Relaxed surfaces of Li4Ca4Si2S5 (P-3m1)

Miller indices refer to the conventional cell with roughly a = 4.0 Å, c = 21.8 Å. A slab's termination, or an adsorbate's site, needn't be the most stable one. Unless it was free, the lattice is the bulk crystal's, which may come from another functional.

A (0001) slab (4 Ca, 4 Li, 5 S and 2 Si atoms), relaxed in r2SCAN with the first 6 atoms held:
15
Lattice="3.9681 0 0 -1.984 3.4365 0 0 0 35.2125" pbc="T T F"
Ca 1.984 1.145 13.319
S 0 0 14.982
Ca 0 2.291 16.628
Si 1.984 1.145 18.771
Si 0 2.291 19.741
Ca 1.984 1.145 21.884
Li 1.984 1.145 7.642
S 0 0 8.322
Li 0 2.291 9.188
Li 0 0 10.803
S 0 2.291 11.65
S 0 0 23.529
Ca 0 2.291 25.192
S 1.984 1.145 26.887
Li 0 0 27.596

A (01-13) slab (16 Ca, 16 Li, 20 S and 8 Si atoms), relaxed in r2SCAN:
60
Lattice="3.9681 0 0 -1.984 24.1389 0 0 0 26.449" pbc="T T F"
Li 0 12.09 7.613
Li 1.984 8.555 7.925
Ca 0 0.346 8.005
S 1.984 13.331 8.127
Si 0 22.125 8.06
S 1.984 2.298 8.203
S 0 9.802 8.483
Ca 0 15.303 8.55
Ca 0 4.278 8.606
S 1.984 6.278 8.843
S 1.984 17.301 8.783
Ca 0 19.243 9.129
Li 1.984 11.06 9.204
Si 1.984 21.809 9.383
Li 0 7.548 9.559
Li 1.984 13.527 10.578
Li 0 10.052 10.932
Ca 1.984 1.832 11.016
Si 1.984 23.562 11.058
S 0 3.823 11.347
S 0 14.805 11.293
Ca 1.984 16.821 11.597
Ca 1.984 5.835 11.678
S 1.984 11.309 11.653
S 0 18.831 11.935
S 0 7.818 12.025
Li 0 12.558 12.349
Ca 1.984 20.784 12.333
Si 0 23.208 12.453
Li 1.984 9.089 12.712
Li 0 15.05 13.737
Si 1.984 0.931 13.996
Ca 0 3.355 14.116
Li 1.984 11.581 14.1
S 1.984 16.321 14.424
S 1.984 5.308 14.514
S 0 12.83 14.796
Ca 0 18.304 14.771
Ca 0 7.318 14.852
S 1.984 20.316 15.102
S 1.984 9.334 15.156
Si 0 0.576 15.391
Ca 0 22.307 15.433
Li 1.984 14.087 15.516
Li 0 10.611 15.871
Li 1.984 16.591 16.89
Si 0 2.33 17.066
Li 0 13.079 17.244
Ca 1.984 4.896 17.32
S 0 17.861 17.606
S 0 6.838 17.666
Ca 1.984 19.861 17.843
Ca 1.984 8.836 17.899
S 1.984 14.337 17.966
S 0 21.841 18.246
S 0 10.808 18.322
Si 1.984 2.014 18.389
Ca 1.984 23.793 18.444
Li 0 15.584 18.524
Li 1.984 12.049 18.836

A (01-12) slab (16 Ca, 16 Li, 20 S and 8 Si atoms), relaxed in r2SCAN with the first 28 atoms held:
60
Lattice="3.9681 0 0 0 22.8832 0 0 0 29.0661" pbc="T T F"
Si 1.984 1.258 11.723
Li 0 12.368 11.827
Li 1.984 15.859 11.929
Ca 1.984 8.071 11.979
S 0 10.008 12.57
S 1.984 13.506 12.67
S 0 17.004 12.769
Li 1.984 11.153 13.411
Ca 1.984 18.941 13.36
Li 0 14.644 13.512
Si 1.984 2.871 13.617
S 0 20.871 13.953
Ca 0 5.259 14.066
Ca 1.984 22.785 14.551
S 1.984 7.173 14.664
Si 0 2.29 15
Li 1.984 13.4 15.105
Li 0 16.891 15.207
Ca 0 9.103 15.257
S 1.984 11.04 15.848
S 0 14.538 15.947
S 1.984 18.036 16.047
Ca 0 19.973 16.638
Li 0 12.185 16.688
Li 1.984 15.676 16.79
Si 0 3.903 16.894
S 1.984 21.903 17.231
Ca 1.984 6.291 17.343
Ca 0 3.167 7.923
S 1.984 4.979 8.028
Li 1.984 11.287 8.616
Ca 0 6.973 8.746
Li 0 14.813 8.79
S 1.984 8.882 9.188
S 0 12.424 9.334
S 1.984 15.966 9.446
Li 0 10.073 10.111
Ca 0 17.873 10.129
Li 1.984 13.587 10.226
Si 0 1.833 10.443
S 1.984 19.807 10.611
Ca 1.984 4.199 10.912
Ca 0 21.704 11.219
S 0 6.152 11.357
Ca 0 0.931 17.849
S 0 8.209 17.928
Si 1.984 3.281 18.156
Li 0 14.421 18.4
Ca 1.984 10.117 18.496
Li 1.984 17.927 18.503
S 0 12.042 19.151
S 1.984 15.578 19.27
S 0 19.095 19.377
Li 1.984 13.183 19.834
Ca 1.984 21.001 19.868
Li 0 16.714 19.997
Si 1.984 4.543 20.144
S 0 0.002 20.586
Ca 1.984 1.802 21.185
Si 0 4.195 21.369
